Relaxed structures: amorphous Ge73Si19Te8 oxide

A learned potential made each cell by melting and quenching, and DFT then relaxed it at 0 K.

A cell of the glass, with its volume free (Ge24O66Si6Te3), relaxed in r2SCAN+rVV10:
99
Lattice="11.3473 0 0 0 11.3473 0 0 0 11.3473" pbc="T T T"
O 2.985 6.718 0.037
O 7.801 8.061 0.345
Ge 2.468 5.073 0.362
O 10.22 6.346 0.476
O 6.191 10.994 0.651
O 11.036 3.392 0.753
O 8.499 4.118 0.84
O 3.613 3.879 0.873
Ge 6.876 4.654 1.048
Si 10.755 1.835 1.19
Ge 10.055 4.769 1.255
O 3.514 10.541 1.375
O 1.359 5.321 1.708
Si 7.2 7.726 1.848
O 0.757 1.217 1.902
O 6.859 6.163 1.932
Ge 5.134 10.211 1.874
O 6.141 3.443 2.035
O 5.854 8.611 2.033
O 9.479 1.647 2.174
Ge 4.44 3.586 2.382
O 8.428 8.104 2.84
O 3.925 2.028 2.882
O 10.408 4.868 2.983
O 8.553 10.671 3.186
Ge 0.801 4.72 3.278
O 4.148 4.994 3.39
O 5.126 10.84 3.502
Ge 1.061 1.454 3.641
Ge 9.083 0.92 3.804
O 1.408 3.175 3.827
Si 8.581 9.258 3.992
Ge 4.14 0.82 4.13
O 7.479 1.661 4.195
O 2.381 0.509 4.34
O 10.854 1.056 4.398
O 1.207 5.791 4.58
O 6.251 6.497 4.797
O 9.958 9.286 4.827
Ge 4.846 5.46 4.933
O 7.271 8.97 4.911
O 5.074 1.222 5.54
O 10.164 6.872 5.649
O 8.903 0.463 5.719
O 5.103 3.946 5.747
Te 0.078 8.316 5.739
Ge 6.891 1.113 5.81
O 3.625 6.377 5.768
Si 6.691 7.738 5.769
Ge 2.03 5.796 6.157
O 5.407 8.169 6.629
O 0.555 0.267 6.697
Ge 10.262 0.92 6.712
O 10.421 2.669 6.666
O 7.827 7.284 6.833
O 6.826 10.952 6.82
Si 9.211 6.476 6.915
O 1.148 7.074 6.924
O 7.012 2.419 7.04
O 8.873 4.904 6.956
O 2.205 4.329 7.109
Ge 5.661 3.505 7.348
O 10.983 9.091 7.47
O 3.192 0.631 7.712
Ge 9.846 3.793 7.861
O 6.214 5.034 8.015
Ge 1.491 0.578 8.139
O 10.026 6.869 8.241
Ge 4.914 8.12 8.283
O 9.779 0.511 8.41
O 4.355 3.056 8.483
O 11.205 4.644 8.54
O 3.372 7.34 8.523
Ge 6.308 10.791 8.45
Ge 1.424 3.902 8.633
O 4.873 9.815 8.664
O 1.16 2.182 8.846
Si 10.878 8.116 8.802
Ge 4.132 1.381 8.998
O 5.801 0.945 9.161
O 9.072 3.125 9.29
O 1.265 10.763 9.407
Ge 6.562 5.756 9.55
O 5.962 7.389 9.478
O 0.835 7.685 9.641
O 7.476 10.037 9.574
Ge 9.468 1.509 9.801
O 8.274 5.946 9.877
Ge 2.519 7.696 10.013
O 9.863 8.584 10.03
O 2.088 4.591 10.075
O 3.377 0.935 10.554
O 3.091 9.257 10.566
O 7.982 1.087 10.677
Ge 9.07 7.201 10.794
O 5.966 4.821 10.901
O 10.605 1.072 11.09
Te 2.254 10.846 11.185
Te 7.911 10.655 11.312

A cell of the glass, with its volume free (Ge25O68Si7Te2), relaxed in r2SCAN+rVV10:
102
Lattice="11.7482 0 0 0 11.7482 0 0 0 11.7482" pbc="T T T"
Ge 5.711 8.683 0.14
O 1.07 9.135 0.128
O 1.301 0.032 0.211
Ge 0.624 1.631 0.15
O 9.428 9.733 0.153
O 1.584 3.099 0.298
O 5.738 1.016 0.445
O 6.729 3.692 0.678
O 4.53 9.638 1.02
Si 1.007 10.442 1.096
O 6.863 7.835 1.17
Ge 5.7 2.502 1.424
O 4.092 3.223 1.368
O 10.262 4.29 1.416
O 11.272 1.638 1.522
O 11.321 10.403 1.848
Te 9.511 10.789 1.958
O 2.088 10.421 2.29
Ge 10.619 2.965 2.474
Ge 4.886 10.31 2.601
Ge 7.426 8.518 2.677
O 9.089 9.087 2.724
O 4.35 0.233 2.813
O 6.603 10.077 2.92
O 6.165 2.247 3.079
O 9.186 2.32 3.226
O 11.733 3.452 3.725
O 7.123 7.199 3.778
O 4.056 9.391 3.846
O 10.04 11.414 3.803
Ge 2.396 9.946 3.941
Ge 4.974 1.339 4.026
O 1.383 8.598 4.245
Ge 9.36 1.11 4.512
O 0.619 5.983 4.534
O 3.907 2.714 4.582
O 10.465 8.201 4.97
O 2.347 11.311 5.034
O 7.788 0.676 5.077
Ge 0.042 4.446 5.149
Ge 0.343 7.581 5.153
O 5.342 0.619 5.522
Ge 7.148 7.303 5.52
O 10.313 1.872 5.79
O 8.036 8.772 5.877
Te 4.614 3.804 5.971
O 10.318 4.797 6.032
O 1.289 3.745 6.147
O 5.527 7.361 6.096
O 7.798 5.82 6.211
Si 9.61 8.668 6.277
Ge 6.842 1.164 6.501
O 6.164 2.935 6.482
Si 2.307 11.477 6.658
O 3.219 8.336 6.799
O 0.638 7.566 6.886
O 1.771 1.221 6.975
O 10.113 10.006 6.975
Ge 9.328 5.77 7.081
O 1.263 10.353 7.213
Si 1.9 2.792 7.303
O 9.773 7.451 7.346
Si 9.838 1.839 7.365
O 3.518 3.146 7.366
O 3.72 11.203 7.388
O 8.242 1.814 7.467
Ge 4.725 7.897 7.547
Ge 1.732 8.71 7.612
O 6.377 11.723 7.713
O 10.644 0.617 8.05
O 10.49 3.076 8.206
Si 5.078 10.936 8.229
O 5.382 9.322 8.312
O 4.531 6.431 8.501
Ge 10.203 10.794 8.533
O 1.286 3.175 8.747
O 9.226 5.469 8.798
O 1.874 8.491 9.329
Si 11.555 3.087 9.431
O 8.664 10.852 9.356
O 11.407 10.226 9.65
O 8.339 8.109 9.72
O 4.802 11.467 9.749
O 6.309 2.333 9.796
Ge 9.532 6.858 9.883
O 11.198 7.391 10.033
O 6.453 5.165 10.061
Ge 4.882 5.951 10.164
Ge 0.429 8.803 10.295
O 11.494 1.763 10.395
O 11.315 4.363 10.415
Ge 5.161 1.207 10.53
O 3.615 2.051 10.517
Ge 8.31 9.652 10.582
O 8.787 3.331 10.727
Ge 7.071 3.639 10.695
O 3.596 4.928 10.8
O 4.833 7.467 11.023
O 6.633 9.882 11.011
O 9.232 6.073 11.427
Ge 9.909 4.474 11.47
Ge 3.244 3.39 11.585

A cell of the glass, with its volume free (Ge24O66Si6Te3), relaxed in r2SCAN+rVV10:
99
Lattice="11.6121 0 0 0 11.6121 0 0 0 11.6121" pbc="T T T"
O 1.184 4.201 0.023
O 0.1 6.781 0.049
O 0.454 11.355 0.064
Ge 5.271 5.368 0.397
O 10.043 4.67 0.944
O 9.77 8.641 0.944
O 8.694 0.015 1.046
Ge 6.502 2.481 1.06
O 1.061 9.026 1.096
O 5.031 1.495 1.174
O 2.158 1.795 1.238
O 6.34 4.23 1.167
Ge 11.308 7.914 1.308
O 3.196 10.807 1.297
O 4.735 6.683 1.404
Ge 3.554 0.857 1.845
Si 2.248 9.694 2.036
O 10.285 2.112 2.14
Ge 8.826 1.139 2.355
O 2.375 6.013 2.379
Ge 10.261 3.819 2.462
O 7.404 2.207 2.581
Si 3.688 6.963 2.603
O 3.2 8.501 2.568
O 11.374 7.17 2.872
O 0.19 4.311 3.131
O 1.425 10.443 3.218
Ge 0.903 5.898 3.303
O 3.399 0.891 3.591
O 9.012 4.242 3.604
O 9.024 0.393 3.892
O 7.066 7.089 3.88
O 4.434 6.604 3.993
O 8.905 9.407 4.029
O 6.145 4.61 4.229
Ge 2.274 11.382 4.43
Ge 7.625 3.765 4.563
Si 5.88 6.197 4.582
Ge 8.39 7.898 4.707
O 6.362 10.694 4.804
Ge 8.078 10.804 4.787
O 1.331 6.11 4.973
O 9.673 6.733 4.973
O 1.028 0.649 5.307
O 7.394 2.142 5.271
O 3.178 10.238 5.348
O 1.686 3.318 5.8
O 8.209 4.451 6.132
Ge 1.046 4.883 6.171
O 5.948 6.434 6.191
Ge 9.542 5.57 6.276
O 7.86 8.519 6.268
O 10.954 4.564 6.387
Te 4.832 10.859 6.363
O 8.683 11.464 6.38
O 5.003 8.961 6.52
Ge 1.292 1.804 6.582
Te 8.626 1.712 6.685
Ge 6.36 7.966 6.97
O 2.721 1.336 7.447
O 11.444 1.888 7.595
O 1.81 5.497 7.586
O 9.351 6.472 7.748
O 6.291 10.917 7.753
O 7.326 1.724 8.011
O 3.706 10.658 8.098
O 2.899 7.88 8.161
Si 1.858 6.738 8.606
O 6.772 7.75 8.624
Si 6.38 0.561 8.749
O 0.357 7.413 8.728
O 5.079 1.504 8.985
Ge 3.373 1.687 9.027
O 0.206 11.158 8.952
Ge 10.393 6.696 9.105
Ge 3.472 9.271 9.074
Ge 11.132 1.179 9.18
O 2.81 3.343 9.274
O 9.473 1.241 9.647
O 10.673 5.097 9.797
O 2.384 6.107 10.011
O 9.537 7.828 10.07
O 6.959 11.567 10.116
Ge 6.163 7.878 10.241
O 2.155 9.598 10.221
O 4.693 8.81 10.255
O 2.814 0.712 10.361
O 0.383 2.12 10.386
Te 0.334 9.934 10.415
Ge 2.577 4.472 10.583
O 5.985 6.177 10.649
O 9.306 10.38 10.586
Ge 8.434 0.448 10.93
Si 8.943 8.895 11.139
O 7.355 8.603 11.311
Ge 1.47 1.169 11.389
O 7.644 2.1 11.42
Ge 11.308 5.086 11.43
O 3.967 4.288 11.593

A cell of the glass, with its volume free (Ge24O66Si6Te3), relaxed in r2SCAN+rVV10:
99
Lattice="11.4542 0 0 0 11.4542 0 0 0 11.4542" pbc="T T T"
O 1.94 2.57 0.161
O 3.841 8.878 0.174
O 5.644 6.839 0.284
O 8.384 7.633 0.303
Te 0.117 1.826 0.378
O 3.449 5.548 0.358
Si 9.463 6.442 0.458
O 9.487 2.281 0.632
Ge 5.985 1.384 0.804
O 4.653 2.512 0.858
Ge 3.959 7.218 0.899
O 5.351 11.218 1.077
O 2.027 7.328 1.29
Ge 3.058 2.335 1.469
O 2.546 0.701 1.924
O 7.004 2.056 2.039
O 9.841 6.226 2.02
Ge 8.732 2.249 2.198
O 0.119 2.441 2.209
O 4.415 7.483 2.601
O 2.717 3.551 2.704
Te 1.155 7.906 2.779
O 2.089 9.556 2.79
O 9.109 3.751 3.003
O 9.21 0.874 3.18
Si 9.949 5.108 3.185
Ge 1.076 3.454 3.305
Ge 2.274 11.2 3.343
O 0.125 4.913 3.381
O 2.248 7.122 4.108
Si 3.904 7.335 4.116
O 0.791 0.166 4.151
O 3.684 11.396 4.327
O 9.321 5.749 4.505
O 8.127 8.288 4.662
O 4.545 6.011 4.764
O 6.253 10.473 4.834
Ge 9.007 0.911 4.923
O 1.252 2.685 4.856
O 4.165 8.631 5.07
Si 0.581 1.283 5.337
O 7.59 1.86 5.289
Ge 4.59 10.304 5.334
Ge 9.281 7.198 5.405
O 10.473 1.544 5.59
O 6.643 4.537 5.581
O 10.896 7.94 5.603
Ge 7.591 9.679 5.603
O 8.943 10.763 5.6
Si 5.35 5.422 6.028
Ge 7.432 3.202 6.399
O 1.32 0.688 6.64
O 11.323 5.488 6.587
O 9.079 3.64 6.737
O 4.338 4.484 6.878
O 5.82 6.709 6.888
O 4.417 11.011 6.928
O 8.67 6.719 6.978
Ge 0.25 7.145 6.979
O 1.982 7.379 7.104
O 7.219 9.131 7.243
Ge 10.495 4.267 7.528
O 6.329 2.643 7.682
O 0.316 3.055 7.663
Ge 7.2 7.406 7.652
O 3.265 2.259 8.045
Ge 4.726 3.264 8.078
O 10.631 11.046 8.09
Ge 0.845 0.086 8.204
O 10.895 7.791 8.393
O 4.162 8.717 8.444
Ge 3.752 10.407 8.419
O 1.987 10.252 8.469
O 8.032 0.211 8.555
Ge 2.879 7.543 8.623
Ge 1.719 2.863 8.72
O 10.03 4.954 9.051
O 3.958 6.277 9.079
O 7.267 7.038 9.331
Te 9.356 10.259 9.276
O 1.144 1.309 9.439
O 8.708 2.637 9.515
O 2.032 4.391 9.497
O 4.835 3.826 9.747
Si 8.122 1.17 9.869
O 4.364 11.132 9.888
O 1.773 7.685 9.982
Ge 0.059 7.994 10.037
Ge 3.57 4.981 10.181
Ge 9.6 3.862 10.376
O 10.962 9.615 10.413
O 9.258 0.16 10.638
O 6.755 1.343 10.702
O 6.541 9.428 10.68
O 11.258 3.356 10.758
Ge 6.856 7.707 10.899
O 10.849 6.846 11.175
Ge 4.995 10.112 11.202
O 8.833 5.011 11.435

A cell of the glass, with its volume free (Ge25O68Si7Te2), relaxed in r2SCAN+rVV10:
102
Lattice="11.5392 0 0 0 11.5392 0 0 0 11.5392" pbc="T T T"
O 2.557 8.311 0.11
O 4.62 1.122 0.194
O 9.028 1.899 0.17
Ge 10.486 7.464 0.314
Ge 2.533 0.48 0.374
O 0.919 11.36 0.741
Ge 8.516 3.433 0.799
O 6.265 7.352 0.973
O 4.92 9.847 1.018
O 8.97 7.165 1.115
O 0.158 8.161 1.351
Si 1.761 7.948 1.462
O 6.973 3.363 1.661
O 2.053 6.385 1.7
O 9.983 11.077 1.667
Si 11.482 0.119 1.979
O 3.226 0.229 2.037
Ge 7.624 7.874 1.972
Te 5.106 11.492 1.971
O 9.681 3.762 2.062
O 7.59 9.654 2.129
O 11.385 1.693 2.301
O 0.714 4.165 2.268
Si 11.046 3.199 2.735
Si 1.867 5.181 2.735
O 2.249 8.916 2.669
O 3.292 4.416 2.857
Ge 9.055 10.298 2.91
O 9.71 8.704 3.279
O 0.431 10.839 3.293
Ge 6.891 3.106 3.385
O 7.321 7.126 3.491
O 7.425 1.469 3.627
Si 1.396 9.667 3.836
O 5.032 10.706 3.767
O 5.252 2.933 4.003
O 7.592 4.516 4.154
O 1.482 5.826 4.181
Ge 4.276 4.34 4.29
O 10.906 3.209 4.353
O 9.083 11.208 4.393
O 5.279 5.773 4.501
Si 6.892 5.953 4.498
O 0.483 8.524 4.546
Si 10.445 8.22 4.632
O 2.368 10.338 4.916
O 10.176 6.644 4.963
Ge 7.911 0.723 5.166
Ge 4.069 10.428 5.202
O 3.268 4.25 5.715
Ge 1.907 5.36 5.8
O 4.488 8.775 5.758
O 9.756 9.053 5.841
O 8.446 2.166 6.047
Ge 10.819 3.563 6.032
O 7.458 6.409 5.967
O 6.959 11.253 6.209
Ge 9.159 6.163 6.341
O 4.206 0.054 6.488
O 9.417 4.465 6.533
O 0.582 4.615 6.615
O 2.379 6.774 6.706
O 10.96 2.154 7.054
O 5.988 1.997 7.301
Ge 5.695 0.181 7.448
Ge 10.206 8.725 7.483
Ge 7.612 2.556 7.579
Te 4.808 8.32 7.572
O 0.402 8.94 7.555
O 9.648 7.058 7.773
Ge 1.626 7.769 7.948
O 5.748 9.838 7.963
O 7.497 4.197 8.248
O 3.051 8.771 8.297
O 9.29 9.881 8.383
O 8.415 1.534 8.746
O 1.662 2.319 8.723
Ge 11.464 2.385 8.715
O 0.823 6.78 9.123
O 5.557 0.345 9.246
O 10.978 4.004 9.305
O 4.147 2.99 9.624
O 10.872 1.106 9.764
Ge 7.074 4.425 9.939
Ge 0.423 5.308 9.98
O 6.064 5.867 10
O 7.61 8.254 10.05
Ge 8.853 9.468 10.022
Ge 2.486 3.028 10.096
Ge 9.172 1.02 10.218
Ge 5.245 1.753 10.216
O 4.863 8.362 10.214
O 1.991 4.669 10.426
O 6.605 2.829 10.525
O 10.296 8.666 10.599
O 3.026 10.847 10.649
O 8.484 11.016 10.719
Ge 6.264 7.432 10.778
O 8.385 4.678 11.097
Ge 3.833 9.405 11.212
O 11.034 5.891 11.335
O 2.075 2.12 11.526

A cell of the glass, with its volume free (Ge24O66Si6Te3), relaxed in r2SCAN+rVV10:
99
Lattice="11.8561 0 0 0 11.8561 0 0 0 11.8561" pbc="T T T"
O 8.393 9.257 0.229
O 10.029 4.105 0.303
O 3.259 7.125 0.281
Ge 9.081 7.649 0.269
O 2.954 4.375 0.424
O 0.18 5.867 0.36
O 5.88 10.334 0.489
O 9.161 1.394 0.601
O 7.756 6.49 0.6
Ge 2.544 8.676 0.608
Ge 3.9 3.261 1.333
O 0.955 8.503 1.292
Ge 0.021 7.064 1.629
O 10.189 7.526 1.61
O 3.653 9.373 1.74
O 4.266 0.026 1.791
Si 4.916 10.384 1.791
O 6.644 1.688 1.94
O 2.75 2.12 1.996
Ge 8.342 1.179 2.148
O 5.054 3.814 2.493
O 8.346 11.345 2.489
Si 3.419 0.906 2.842
O 0.543 6.369 3.12
O 5.745 10.156 3.143
O 9.025 2.229 3.396
O 2.286 0.049 3.595
O 11.447 0.938 3.632
Ge 7.171 10.982 3.798
Te 5.924 2.646 3.901
O 4.364 1.587 3.986
O 8.015 9.596 4.436
O 6.797 0.636 4.55
Ge 1.055 0.771 4.579
Ge 10.071 1.477 4.579
O 2.743 5.552 4.677
Ge 1.117 6.2 4.758
O 1.465 2.432 5.05
O 5.176 3.961 5.198
O 9.435 0.064 5.385
O 0.029 5.01 5.45
O 0.994 7.673 5.7
Ge 4.077 5.181 5.773
O 10.551 2.597 5.854
O 10.16 8.394 5.9
Ge 8.5 8.928 5.939
O 0.748 11.527 5.877
Ge 0.27 3.372 5.967
O 4.86 6.735 6.042
O 7.459 7.544 6.118
Ge 11.625 8.206 6.845
Si 6.071 7.342 6.936
Ge 9.093 11.751 7.099
O 8.296 10.167 7.211
O 3.4 1.575 7.283
O 3.457 4.547 7.302
O 7.913 1.053 7.605
O 0.917 3.315 7.593
O 5.71 8.785 7.577
Ge 0.323 11.344 7.568
Ge 2.648 3.095 7.834
O 0.205 9.618 7.755
O 5.135 11.573 7.796
O 7.583 3.816 7.857
O 10.575 0.094 7.989
O 9.061 6.073 8.028
O 6.386 6.194 8.046
O 11.585 7.074 8.174
O 2.869 10.192 8.349
Si 7.683 5.322 8.443
O 1.406 0.411 8.564
Ge 5.902 10.205 8.574
Te 3.402 0.241 8.709
Ge 7.727 2.324 8.757
Ge 10.318 6.469 9.184
O 3.518 7.705 9.323
O 2.847 2.817 9.582
Si 3.326 9.282 9.626
O 6.249 1.986 9.659
O 7.246 10.456 9.723
O 9.135 2.441 9.832
O 10.97 5.028 9.884
O 2.302 5.453 9.952
O 4.78 9.94 9.965
O 7.724 5.279 10.07
O 9.806 7.505 10.511
Ge 3.599 6.457 10.559
O 6.373 7.941 10.563
Ge 2.176 3.91 10.766
O 5.1 5.563 10.865
O 2.39 9.545 10.941
Ge 6.686 6.284 11.065
O 0.575 3.428 11.249
Ge 6.902 9.509 11.192
Si 11.365 4.646 11.4
Ge 8.992 2.878 11.52
Te 6.28 1.601 11.596
O 4.624 2.404 11.787
O 7.27 3.242 11.787
